Relaxed surfaces of CaV3O6 (P42/nmc)

Miller indices refer to the conventional cell with roughly a = 7.5 Å, c = 7.5 Å. A slab's termination, or an adsorbate's site, needn't be the most stable one. Unless it was free, the lattice is the bulk crystal's, which may come from another functional.

A (221) slab (20 Ca, 120 O and 60 V atoms, net moment 100 μB), relaxed in r2SCAN with the first 77 atoms held:
200
Lattice="10.4732 0 0 5.2366 15.8957 0 0 0 28.1781" pbc="T T F"
Ca 10.473 6.459 11.826
V 7.855 14.217 11.76
O 11.126 14.217 11.76
V 13.092 14.217 11.76
O 15.057 14.217 11.76
O 12.083 11.518 11.887
O 6.252 3.919 12.016
O 11.488 4.407 12.186
O 6.846 12.708 12.302
V 5.237 0.092 12.378
V 10.473 0.092 12.378
O 7.855 6.054 12.376
V 7.855 8.04 12.378
V 13.092 8.04 12.378
O 7.855 10.027 12.38
O 8.864 3.373 12.454
O 4.221 11.674 12.571
O 9.458 12.161 12.741
O 3.627 4.562 12.869
Ca 5.237 9.621 12.93
O 0.653 1.864 12.996
V 2.618 1.864 12.996
O 4.584 1.864 12.996
V 7.855 1.864 12.996
Ca 10.473 10.002 13.063
O 8.864 15.061 13.123
O 4.221 7.462 13.252
O 9.458 7.95 13.422
O 8.864 0.355 13.538
V 5.237 3.635 13.614
V 10.473 3.635 13.614
O 13.092 9.597 13.613
V 7.855 11.583 13.614
V 13.092 11.583 13.614
O 13.092 13.569 13.616
O 12.083 6.915 13.69
O 6.252 15.216 13.807
O 11.488 15.704 13.977
O 6.846 8.105 14.105
V 2.618 5.406 14.232
O 5.889 5.406 14.232
V 7.855 5.406 14.232
O 9.82 5.406 14.232
Ca 5.237 13.164 14.166
Ca 10.473 13.544 14.299
O 6.846 2.708 14.359
O 6.252 11.005 14.488
O 11.488 11.492 14.658
O 1.61 3.897 14.774
O 7.855 13.139 14.849
O 2.618 1.216 14.852
V 5.237 7.178 14.85
V 10.473 7.178 14.85
O 8.864 10.458 14.926
V 7.855 15.126 14.85
V 13.092 15.126 14.85
O 9.458 2.863 15.043
O 4.221 3.351 15.213
O 14.1 11.647 15.341
Ca 10.473 0.811 15.402
Ca 5.237 1.191 15.535
O 4.584 8.949 15.468
V 7.855 8.949 15.468
O 11.126 8.949 15.468
V 13.092 8.949 15.468
O 3.627 6.251 15.595
O 14.695 14.547 15.724
O 9.458 15.035 15.894
O 8.864 7.44 16.01
O 7.855 0.786 16.085
V 2.618 2.772 16.086
V 7.855 2.772 16.086
O 7.855 4.759 16.088
V 5.237 10.72 16.086
V 10.473 10.72 16.086
O 12.083 14.001 16.163
O 11.488 6.406 16.279
O 3.705 4.908 7.326
O 6.514 4.64 7.453
O 14.075 13.222 7.545
O 9.586 4.17 7.833
O 8.38 14.561 8.044
Ca 5.254 11.687 8.132
O 8.663 6.433 8.29
V 3.045 3.771 8.444
V 7.927 4.644 8.419
V 5.121 5.523 8.446
O 4.491 9.651 8.372
O 7.701 11.517 8.465
O 3.613 2.125 8.62
V 10.412 5.548 8.762
O 6.498 0.902 8.861
V 7.835 13.205 8.897
V 13.068 13.218 8.902
O 1.115 1.22 9.037
O 7.129 8.964 9.03
O 11.275 7.188 9.059
Ca 10.399 14.967 9.105
O 4.61 7.184 9.209
O 12.303 9.542 9.234
O 11.368 12.834 9.239
O 1.528 4.431 9.329
Ca 5.103 15.269 9.434
V 2.706 7.763 9.491
O 6.101 13.328 9.545
V 7.697 7.338 9.625
V 5.308 9.014 9.687
O 7.8 3.065 9.783
O 4.164 4.482 9.83
O 6.794 5.628 9.823
O 13.246 14.818 9.834
V 2.573 1.085 9.914
V 7.767 1.156 9.946
V 10.629 8.906 9.914
O 14.086 12.078 9.963
V 7.878 10.496 10.231
O 9.506 5.04 10.312
Ca 5.234 2.502 10.415
O 9.794 10.573 10.354
O 8.872 13.386 10.405
Ca 10.522 2.914 10.501
O 5.904 10.709 10.482
V 13.08 10.582 10.587
O 4.194 0.364 10.656
O 9.04 7.932 10.699
O 9.421 0.935 10.835
O 3.706 9.034 10.952
O 2.579 2.519 11.099
V 2.529 4.594 11.142
O 2.64 6.541 11.056
V 10.465 12.41 11.106
V 7.842 4.501 11.211
O 6.334 8.014 11.25
V 5.241 12.419 11.181
O 6.85 15.694 11.162
O 11.508 8.626 11.536
O 6.825 1.085 11.58
Ca 5.167 6.083 11.637
Ca 10.422 4.372 16.475
O 6.238 6.926 16.513
V 7.828 11.943 16.474
Ca 5.296 4.714 16.636
V 13.132 12.552 16.647
O 6.788 15.241 16.605
O 9.75 12.438 16.715
O 6.921 9.915 16.84
O 5.927 12.461 16.783
O 0.994 2.226 16.92
O 6.248 2.647 17.138
V 7.831 6.319 17.349
O 12.071 11.066 17.276
V 10.525 14.25 17.29
O 2.675 4.237 17.437
V 2.531 6.221 17.449
O 13.07 8.345 17.42
V 5.219 14.282 17.41
O 3.738 1.714 17.505
O 9.448 9.89 17.578
O 4.198 10.4 17.745
V 2.724 0.107 17.819
O 8.966 2.707 17.809
Ca 10.548 7.914 17.917
Ca 5.03 8.279 17.86
V 7.935 0.883 18.023
O 6.133 0.038 18.128
O 14.103 13.33 18.116
O 9.684 0.175 18.195
O 9.361 5.4 18.223
V 10.685 1.783 18.514
V 7.758 9.532 18.523
V 12.951 9.998 18.547
O 8.973 14.589 18.525
O 4.173 6.3 18.567
O 8.097 7.81 18.577
O 7.887 11.791 18.55
O 6.768 5.121 18.71
V 5.432 1.733 18.832
O 11.384 13.3 18.838
V 2.753 2.897 18.896
O 1.883 1.107 19.136
V 8.099 3.812 19.15
O 11.73 6.238 19.131
Ca 10.215 11.426 19.089
Ca 5.317 11.694 19.142
O 6.184 13.853 19.25
O 11.408 3.403 19.434
O 11.57 9.525 19.417
O 7.197 2.048 19.46
O 4.441 3.517 19.49
O 6.346 9.675 19.476
V 7.886 13.398 19.453
V 10.551 5 19.565
V 5.124 5.171 19.574
V 13.026 13.132 19.645
O 13.461 11.432 19.903
O 4.6 1.028 20.097
Ca 10.61 14.846 20.394
O 9.107 4.391 20.541
O 8.975 13.153 20.745
O 12.793 14.241 20.867

A (100) slab (8 Ca, 48 O and 24 V atoms, net moment 40 μB), relaxed in r2SCAN with the first 32 atoms held:
80
Lattice="7.4057 0 0 0 7.5042 0 0 0 29.8314" pbc="T T F"
O 1.851 0.63 12.099
O 5.554 4.01 12.09
O 0.462 5.628 12.136
O 3.241 5.628 12.136
O 4.118 0.258 13.526
O 6.99 0.258 13.526
V 1.851 1.876 13.526
Ca 5.554 2.078 13.526
O 0.425 3.122 13.526
O 3.278 3.122 13.526
V 1.851 5.628 13.526
Ca 5.554 5.83 13.526
O 0.462 5.628 14.916
O 3.241 5.628 14.916
O 1.851 0.63 14.952
O 5.554 4.01 14.962
V 0 0 15.377
V 3.703 0 15.377
V 0 3.752 15.377
V 3.703 3.752 15.377
O 4.164 1.876 15.839
O 6.944 1.876 15.839
O 1.851 3.494 15.793
O 5.554 6.874 15.802
Ca 1.851 1.675 17.229
V 5.554 1.876 17.229
O 4.128 4.382 17.229
O 6.981 4.382 17.229
Ca 1.851 5.427 17.229
V 5.554 5.628 17.229
O 0.416 7.246 17.229
O 3.287 7.246 17.229
O 1.772 0.464 7.528
O 5.752 4.321 7.646
O 3.428 5.695 7.58
V 3.516 7.432 7.939
V 3.753 3.88 7.996
V 0.074 0.196 8.125
O 1.688 3.683 8.206
V 7.277 3.654 8.224
O 4.054 1.955 8.406
O 5.585 7.208 8.399
O 6.859 1.925 8.523
V 5.553 5.649 9.578
V 5.398 1.275 9.792
Ca 2.001 1.755 9.801
O 4.099 4.457 9.805
O 7.091 4.529 9.84
O 0.537 7.231 9.808
O 3.334 7.301 9.825
Ca 1.93 5.443 10.009
O 5.571 6.99 11.106
O 4.152 1.879 11.204
O 6.866 1.86 11.151
O 1.858 3.477 11.237
V 3.706 0.014 11.712
V 7.398 0.051 11.686
V 3.751 3.745 11.677
V 7.378 3.733 11.673
O 6.926 1.888 18.645
O 4.183 1.893 18.652
O 5.555 6.82 18.699
O 1.849 3.373 18.841
V 3.783 3.785 19.089
V 7.325 3.777 19.081
V 0.045 7.482 19.134
V 3.661 7.481 19.136
O 1.855 0.616 19.396
O 0.486 5.593 19.603
O 3.208 5.59 19.596
O 5.551 4.064 19.709
V 1.852 2.146 20.513
O 4.142 0.286 20.811
O 6.979 0.299 20.809
Ca 5.554 2.021 20.785
V 1.848 4.898 20.855
Ca 5.567 6 20.883
O 0.48 3.322 21
O 3.218 3.323 21.01
O 1.839 5.734 22.207

A (112) slab (16 Ca, 96 O and 48 V atoms, net moment 80 μB), relaxed in r2SCAN with the first 62 atoms held:
160
Lattice="10.4732 0 0 0 12.8842 0 0 0 27.5636" pbc="T T F"
Ca 5.237 3.452 11.448
Ca 0 9.894 11.448
O 2.618 2.804 11.664
O 2.618 9.246 11.664
O 1.015 5.103 12.008
O 4.221 11.545 12.008
O 6.252 5.403 12.427
O 8.864 6.103 12.383
O 9.458 11.845 12.427
O 6.846 12.545 12.383
O 0.653 1.207 12.809
V 2.618 1.207 12.809
O 4.584 1.207 12.809
V 7.855 1.207 12.809
V 2.618 4.428 12.809
V 7.855 4.428 12.809
O 0.653 7.649 12.809
V 2.618 7.649 12.809
O 4.584 7.649 12.809
V 7.855 7.649 12.809
V 2.618 10.87 12.809
V 7.855 10.87 12.809
O 6.846 2.753 13.234
O 9.458 3.452 13.19
O 8.864 9.195 13.234
O 6.252 9.894 13.19
O 4.221 3.753 13.61
O 1.015 10.195 13.61
O 2.618 6.051 13.954
O 2.618 12.493 13.954
Ca 0 5.403 14.17
Ca 5.237 11.845 14.17
V 0 2.299 14.334
V 5.237 2.299 14.334
O 1.61 3.486 14.258
V 0 8.741 14.334
V 5.237 8.741 14.334
O 3.627 9.928 14.258
O 8.864 1.113 14.409
O 6.846 7.555 14.409
Ca 5.237 5.638 14.498
Ca 0 12.08 14.498
O 7.855 4.99 14.714
O 7.855 11.432 14.714
O 6.252 0.846 15.058
O 9.458 7.288 15.058
O 3.627 1.846 15.433
O 1.61 8.288 15.433
O 1.015 1.147 15.477
O 4.221 7.589 15.477
V 2.618 0.171 15.859
V 7.855 0.171 15.859
V 2.618 3.392 15.859
O 5.889 3.392 15.859
V 7.855 3.392 15.859
O 9.82 3.392 15.859
V 2.618 6.613 15.859
V 7.855 6.613 15.859
V 2.618 9.834 15.859
O 5.889 9.834 15.859
V 7.855 9.834 15.859
O 9.82 9.834 15.859
O 0.176 5.526 7.169
O 5.061 11.968 7.169
O 4.104 5.471 7.969
O 1.132 11.913 7.969
O 6.601 3.149 8.051
O 9.109 9.591 8.051
Ca 10.052 0.816 8.217
Ca 5.658 7.258 8.217
Ca 5.56 1.019 8.335
Ca 10.15 7.461 8.335
V 0.049 4.433 8.426
V 5.187 10.875 8.426
V 5.333 4.246 8.549
V 10.377 10.688 8.549
O 7.852 0.655 8.671
O 9.515 2.955 8.687
O 7.858 7.097 8.671
O 6.195 9.397 8.687
O 4.192 3.05 9.226
O 1.045 9.492 9.226
O 1.659 4.047 9.308
O 3.578 10.489 9.308
V 2.874 5.594 9.547
V 2.363 12.036 9.547
V 7.786 2.388 9.668
O 6.036 5.439 9.745
V 7.924 8.83 9.668
O 9.674 11.881 9.745
O 9.795 5.463 9.756
O 5.915 11.905 9.756
O 3.624 0.544 9.923
O 1.03 1.184 9.906
V 2.607 2.266 9.889
O 1.613 6.986 9.923
O 4.207 7.626 9.906
V 2.63 8.708 9.889
V 7.929 5.945 10.273
V 7.781 12.387 10.273
O 6.25 1.567 10.532
O 9.46 8.009 10.532
O 7.922 3.97 10.842
O 7.788 10.412 10.842
O 8.84 1.266 11.118
O 6.87 7.708 11.118
Ca 10.434 3.201 11.153
Ca 5.276 9.643 11.153
V 0.021 0.088 11.321
V 5.145 0.115 11.275
O 3.66 5.323 11.272
V 5.215 6.53 11.321
V 0.092 6.557 11.275
O 1.576 11.765 11.272
O 3.678 4.891 16.096
O 1.559 11.333 16.096
O 1.075 5.619 16.221
O 4.161 12.061 16.221
O 6.284 6.036 16.612
O 9.426 12.479 16.612
O 7.826 1.83 17.012
O 7.884 8.272 17.012
Ca 5.333 1.237 17.323
O 8.94 5.786 17.326
Ca 10.377 7.679 17.323
O 6.77 12.228 17.326
V 5.153 4.636 17.384
V 0.084 11.078 17.384
V 0.056 4.553 17.48
V 5.181 10.995 17.48
Ca 10.429 1.446 17.642
O 1.638 3.2 17.581
Ca 5.281 7.888 17.642
O 3.598 9.642 17.581
O 4.215 3.1 18.14
O 1.022 9.542 18.14
O 4.083 5.958 18.321
O 1.154 12.401 18.321
O 6.816 4.147 18.367
O 8.894 10.589 18.367
O 9.414 3.473 18.662
O 0.973 5.86 18.686
O 6.296 9.915 18.662
O 4.263 12.302 18.686
V 7.824 2.343 18.823
V 7.78 5.634 18.781
V 7.885 8.785 18.823
V 7.929 12.076 18.781
V 2.762 3.007 19.084
V 2.474 9.45 19.084
O 8.822 0.678 19.2
O 6.888 7.12 19.2
V 2.583 6.051 19.347
V 2.654 12.493 19.347
O 6.412 1.712 19.393
O 9.298 8.154 19.393
O 2.463 1.398 19.763
O 2.773 7.84 19.763
O 2.737 4.438 20.155
O 2.499 10.88 20.155

A (211) slab (16 Ca, 96 O and 48 V atoms, net moment 80 μB), relaxed in r2SCAN with the first 68 atoms held:
160
Lattice="10.5431 0 0 -0.1393 12.8834 0 0 0 27.9524" pbc="T T F"
V 5.306 3.165 11.627
V 0 6.385 11.627
V 5.272 6.385 11.627
V 5.237 9.606 11.627
V -0.07 12.827 11.627
V 5.202 12.827 11.627
O 3.417 3.05 11.707
Ca 0.109 9.491 11.708
O 1.66 5.311 11.818
O 1.59 11.752 11.818
O 2.493 9.216 11.901
O 9.357 11.362 12.148
O 4.35 11.143 12.291
O 6.931 5.841 12.573
O 6.861 12.283 12.573
O 5.122 8.059 12.714
O 4.155 5.398 12.829
O 9.691 5.189 12.986
V 7.977 1.008 13.142
Ca 2.562 1.124 13.06
V 2.671 4.229 13.142
V 7.942 4.229 13.142
V 7.907 7.45 13.142
O 0.476 7.543 13.076
V 2.601 10.671 13.142
V 7.873 10.671 13.142
O 4.865 0.914 13.208
Ca 2.779 7.334 13.223
O 6.193 3.268 13.297
O 1.186 3.06 13.455
O 0.22 0.399 13.57
O 8.953 2.616 13.71
O 8.884 9.058 13.71
O 0.852 10.198 13.993
O 6.388 9.98 14.135
O 2.709 12.125 14.382
O 3.682 3.147 14.466
O 3.612 9.589 14.466
O 1.924 5.408 14.576
Ca 5.093 11.851 14.575
V 0.07 2.072 14.657
V 5.341 2.072 14.657
Ca 5.45 5.177 14.738
V 0.035 5.293 14.657
V 0 8.514 14.657
V 5.272 8.514 14.657
O 8.619 11.62 14.737
V -0.035 11.735 14.657
O 7.001 0.997 14.848
O 6.931 7.439 14.848
O 7.834 4.903 14.931
O 4.155 7.048 15.178
O 9.691 6.829 15.321
O 1.729 1.528 15.603
O 1.66 7.97 15.603
O 10.463 3.746 15.744
O 9.496 1.084 15.859
O 4.489 0.876 16.016
O 5.817 3.23 16.106
Ca 7.764 9.694 16.09
V 2.705 3.136 16.172
V 2.671 6.357 16.172
V 7.942 6.357 16.172
O 10.067 9.484 16.238
V 2.636 9.578 16.172
V 2.601 12.799 16.172
V 7.873 12.799 16.172
Ca 8.12 3.021 16.253
O 0.131 5.638 7.561
O 0.255 8.698 7.712
O 5.587 9.646 7.668
O 6.072 5.495 7.896
O 3.578 11.814 8.327
V 10.349 7.187 8.435
Ca 5.083 7.454 8.403
V 0.02 10.302 8.636
Ca 5.383 0.904 8.722
O 1.938 0.957 8.671
O 4.14 2.756 8.745
V 5.104 4.351 8.721
O 3.597 5.501 8.65
V 0.112 4.279 8.757
O 8.615 7.254 8.759
V 4.821 10.681 8.754
O 6.788 3.228 8.885
O 7.805 0.722 8.958
O 9.655 2.724 9.032
V 0.197 1.145 9.176
O 1.673 10.186 9.508
O 1.667 3.813 9.556
O 9.063 9.816 9.609
O -0.094 12.195 9.573
Ca 7.649 5.333 9.784
V 2.201 12.181 9.799
V 7.811 2.164 9.917
V 2.791 2.219 9.984
V 2.391 5.626 10.011
O 1.031 7.282 9.98
O 4.336 9.382 9.963
O 5.752 11.743 9.953
O 9.947 5.209 10.172
O 6.386 7.355 10.249
V 7.958 8.414 10.163
V 2.567 8.616 10.222
Ca 7.988 11.799 10.302
O 5.414 4.731 10.535
O 3.704 0.496 10.577
O 3.558 7.009 10.711
O 1.07 1.473 10.922
O 6.146 1.609 10.885
O 8.003 3.548 11.307
O 8.984 1.033 11.392
O 8.959 7.574 11.445
O 7.12 9.677 11.52
Ca 10.318 3.267 11.64
O 0.867 11.799 16.359
O 6.288 11.803 16.627
O 5.417 9.067 16.67
O 3.671 4.716 16.833
O 3.506 11.131 16.917
O 6.294 5.797 17.077
O 8.064 7.876 17.349
O 8.877 11.696 17.402
O 1.2 5.76 17.457
V 5.298 7.401 17.498
V 5.488 0.632 17.559
O 7.272 1.214 17.554
V -0.02 4.286 17.649
O 8.917 5.313 17.599
Ca 10.402 7.556 17.68
V -0.057 10.557 17.706
Ca 0.186 0.759 17.77
V 5.357 3.998 17.773
O 3.45 7.322 17.761
O 1.707 3.168 17.877
O 1.612 9.41 18.024
V 5.335 10.66 18.044
O 2.433 0.582 18.202
O 4.59 2.326 18.283
O 9.598 2.685 18.404
O 7.089 3.627 18.72
O 4.885 12.299 18.834
V 2.881 2.207 18.933
O 7.017 10.219 18.939
V 7.141 5.659 18.959
O 9.439 9.496 18.99
V 8.064 2.008 19.08
O 6.143 7.507 19.108
V 7.835 8.406 19.092
V 2.846 8.454 19.11
Ca 2.585 11.498 19.123
O 5.142 5.101 19.172
Ca 2.854 5.298 19.214
O 0.171 11.741 19.161
V 8.688 11.443 19.262
O 4.034 9.711 19.394
O 8.435 0.299 19.696
O 8.401 6.897 19.814
O 2.235 7.306 20.165
O 2.741 3.06 20.338

A (101) slab (8 Ca, 48 O and 24 V atoms, net moment 40 μB), relaxed in r2SCAN with the first 32 atoms held:
80
Lattice="7.4057 0 0 0 10.5431 0 0 0 25.0523" pbc="T T F"
O 5.554 2.59 10.537
Ca 1.851 5.233 11.14
O 5.554 8.488 11.167
V 1.851 0.104 11.282
V 0 2.74 11.282
V 3.703 2.74 11.282
V 5.554 5.376 11.282
V 0 8.012 11.282
V 3.703 8.012 11.282
Ca 5.554 0.248 11.423
O 1.851 7.536 11.396
O 1.851 2.89 12.027
O 4.164 4.4 12.271
O 6.944 4.4 12.271
O 0.462 9.671 12.271
O 3.241 9.671 12.271
O 4.118 1.624 12.781
O 6.99 1.624 12.781
O 4.128 7.16 13.042
O 6.981 7.16 13.042
O 1.851 5.519 13.44
Ca 1.851 7.903 13.776
O 5.554 9.936 13.778
V 0 0.139 13.918
V 3.703 0.139 13.918
V 1.851 2.775 13.918
V 0 5.411 13.918
V 3.703 5.411 13.918
V 5.554 8.047 13.918
O 1.851 0.886 14.058
Ca 5.554 2.918 14.059
O 5.554 5.303 14.395
O 3.897 6.71 7.598
O 7.211 6.71 7.598
O 4.136 1.927 7.902
O 6.973 1.927 7.902
O 1.851 0.164 8.021
Ca 1.851 2.488 8.509
O 5.554 4.625 8.545
V 1.851 7.943 8.6
V 0.033 0.188 8.651
V 3.669 0.188 8.651
V 5.554 2.759 8.652
V 3.74 5.475 8.744
V 7.369 5.475 8.744
Ca 5.554 7.989 8.777
O 5.554 10.293 8.785
O 1.851 6.053 8.98
O 0.414 8.844 9.427
O 3.289 8.844 9.427
O 0.447 3.871 9.68
O 3.256 3.871 9.68
O 0.46 1.054 10.267
O 3.242 1.054 10.267
O 4.195 6.369 10.302
O 6.914 6.369 10.302
O 0.388 3.617 14.763
O 3.315 3.617 14.763
O 0.487 9.212 15.02
O 3.216 9.212 15.02
O 0.426 6.488 15.565
O 3.277 6.488 15.565
O 4.139 1.127 15.729
O 6.97 1.127 15.729
O 5.554 7.834 15.823
Ca 1.851 0.159 16.42
V 0.08 8.195 16.465
V 3.622 8.195 16.465
V 5.554 0.181 16.63
V 0.083 3.039 16.564
V 3.619 3.039 16.564
O 5.554 3.263 16.581
Ca 5.554 5.54 16.634
O 1.851 2.355 16.806
V 1.851 5.793 16.804
O 1.851 7.866 17.175
O 0.407 4.665 17.36
O 3.296 4.665 17.36
O 4.171 9.554 17.429
O 6.937 9.554 17.429

A (311) slab (20 Ca, 120 O and 60 V atoms, net moment 100 μB), relaxed in r2SCAN with the first 71 atoms held:
200
Lattice="10.5431 0 0 5.0626 17.4615 0 0 0 25.9791" pbc="T T F"
O 3.417 1.412 10.983
Ca 7.981 10.142 10.983
O 12.063 15.129 11.202
O 1.66 3.62 11.484
V 5.272 4.711 11.482
V 10.543 4.711 11.482
O 8.884 5.803 11.481
V 7.803 13.442 11.482
V 13.074 13.442 11.482
O 3.542 11.755 11.762
V 5.237 7.883 12.041
O 7.126 8.01 11.982
V 13.04 16.614 12.041
Ca 7.625 16.742 11.981
Ca 10.652 7.755 12.101
O 9.928 16.51 12.09
O 2.493 7.451 12.244
O 6.054 12.829 12.238
O 6.931 4.011 12.32
O 11.59 12.589 12.341
O 5.282 15.94 12.357
O 4.155 3.53 12.494
O 6.193 1.352 12.587
V 2.671 2.325 12.6
V 7.942 2.325 12.6
O 9.691 3.297 12.613
O 12.133 9.964 12.602
V 5.202 11.055 12.6
V 10.473 11.055 12.6
O 8.814 12.147 12.598
O 1.186 1.119 12.706
O 5.122 6.171 12.843
O 8.953 0.638 12.88
O 9.357 9.521 12.859
O 4.35 9.281 12.962
O 7.911 14.659 12.957
O 11.019 5.6 13.11
Ca 10.295 14.355 13.099
Ca 2.779 5.368 13.219
V 7.907 5.497 13.159
O 13.821 14.1 13.218
V 5.167 14.227 13.159
O 6.861 10.355 13.438
O 3.682 1.029 13.716
V 2.601 8.669 13.718
V 7.873 8.669 13.718
O 12.063 16.308 13.719
V 5.132 17.399 13.718
V 10.404 17.399 13.718
O 8.884 6.982 13.998
O 1.924 3.237 14.217
Ca 12.966 11.969 14.217
Ca 5.45 2.982 14.337
V 10.578 3.11 14.277
O 4.726 11.737 14.325
V 7.838 11.84 14.277
O 7.834 2.678 14.479
O 11.395 8.056 14.474
O 6.388 7.816 14.576
O 10.623 11.166 14.593
O 6.792 16.699 14.555
O 14.559 16.218 14.73
O 6.931 5.19 14.837
V 5.272 6.282 14.836
V 10.543 6.282 14.836
O 3.612 7.373 14.834
O 6.054 14.04 14.822
V 7.803 15.012 14.836
V 13.074 15.012 14.836
O 9.552 15.985 14.849
O 11.59 13.807 14.941
O 13.831 12.923 7.528
O 6.896 17.038 7.542
O 10.964 4.82 7.557
Ca 12.964 8.683 7.639
O 6.078 4.41 7.7
Ca 10.88 17.377 7.658
O 4.65 8.475 7.766
O 7.366 13.795 7.845
O 10.623 8.011 7.863
O 11.779 10.589 7.87
O 13.392 17.057 7.885
O 4.24 1.42 8.004
V 5.113 17.322 8.076
O 6.899 1.975 8.213
V 5.188 3.051 8.242
O 8.914 10.153 8.313
O 6.3 10.871 8.268
V 7.941 11.868 8.257
O 9.702 12.614 8.286
O 9.807 1.615 8.442
V 10.86 3.175 8.409
O 3.634 4.013 8.42
V 8.705 8.24 8.411
V 13.011 11.755 8.394
Ca 4.726 6.128 8.539
V 10.914 6.265 8.544
O 2.351 6.692 8.529
O 5.116 15.447 8.455
Ca 13.311 14.899 8.632
V 7.104 15.3 8.569
O 11.017 15.305 8.67
O 8.806 6.316 8.77
V 2.743 0.646 9.009
V 5.391 9.445 8.992
O 1.803 2.371 9.077
V 8.027 0.871 9.167
O 6.938 8.35 9.182
V 10.633 9.624 9.187
O 3.632 10.628 9.255
O 8.641 16.398 9.376
Ca 7.739 4.076 9.455
O 12.279 12.855 9.713
Ca 5.305 12.423 9.845
V 10.424 12.684 9.833
O 6.258 0.08 9.939
O 10.009 3.8 9.901
O 6.103 17.357 9.894
O 5.307 3.13 10.132
V 3.094 3.471 10.147
O 12.216 8.891 10.073
O 7.677 12.248 10.073
O 9.333 8.412 10.217
V 10.433 15.739 10.229
O 6.341 5.82 10.309
O 11.308 6.17 10.387
V 2.546 7.026 10.392
V 7.848 6.988 10.39
O 4.255 8.158 10.413
O 6.744 14.761 10.377
V 5.05 15.74 10.444
O 14.081 16.966 10.429
O 14.538 14.195 10.549
O 10.302 11.016 10.564
O 8.047 2.003 10.698
O 3.581 5.38 10.658
O 9.586 14.06 10.768
Ca 10.395 1.628 10.941
O 5.645 10.304 10.87
V 5.329 1.344 10.967
V 3.075 9.878 11.105
O 10.721 1.382 15.141
V 2.326 1.046 15.182
V 10.454 9.453 15.205
O 13.341 9.929 15.192
O 8.756 13.296 15.197
O 5.876 0.839 15.302
O 9.705 4.473 15.264
O 4.242 4.677 15.262
Ca 5.245 9.668 15.308
Ca 8.147 0.611 15.401
O 8.612 9.313 15.491
O 12.099 5.548 15.754
O 14.114 13.757 15.863
O 6.858 11.467 16.036
V 5.186 12.561 15.953
V 2.537 3.788 16.115
V 7.967 3.814 16.119
V 10.505 12.599 16.171
O 3.601 2.089 16.276
Ca 7.726 7.058 16.372
V 10.499 15.522 16.368
O 12.311 15.991 16.394
O 9.931 6.99 16.528
Ca 5.268 15.598 16.537
O 6.108 3.163 16.826
V 2.61 6.835 16.781
O 7.546 15.281 16.819
O 8.954 2.446 16.937
O 11.363 9.394 16.876
V 13.123 10.319 16.918
V 5.433 1.324 16.989
O 5.523 6.468 16.957
O 1.61 0.387 17.126
V 10.538 1.559 17.081
O 1.089 3.069 17.116
V 4.987 4.678 17.068
O 4.215 11.304 17.107
O 12.343 12.031 17.065
V 8.104 10.084 17.183
O 9.337 11.437 17.157
O 8.132 5.007 17.356
O 6.495 9.005 17.4
Ca 7.817 13.18 17.419
O 10.16 14.085 17.357
Ca 10.484 4.944 17.537
O 9.732 17.005 17.453
O 14.616 17.305 17.549
O 3.264 4.963 17.575
O 3.357 8.597 17.597
V 13.914 13.196 17.645
O 5.381 13.51 17.592
V 7.979 16.808 17.695
V 10.552 8.083 17.841
V 5.059 8.071 17.901
O 6.942 0.536 17.957
V 13.048 16.596 18.023
O 11.696 6.889 18.396
O 9.03 8.819 18.356
O 13.443 14.759 18.406
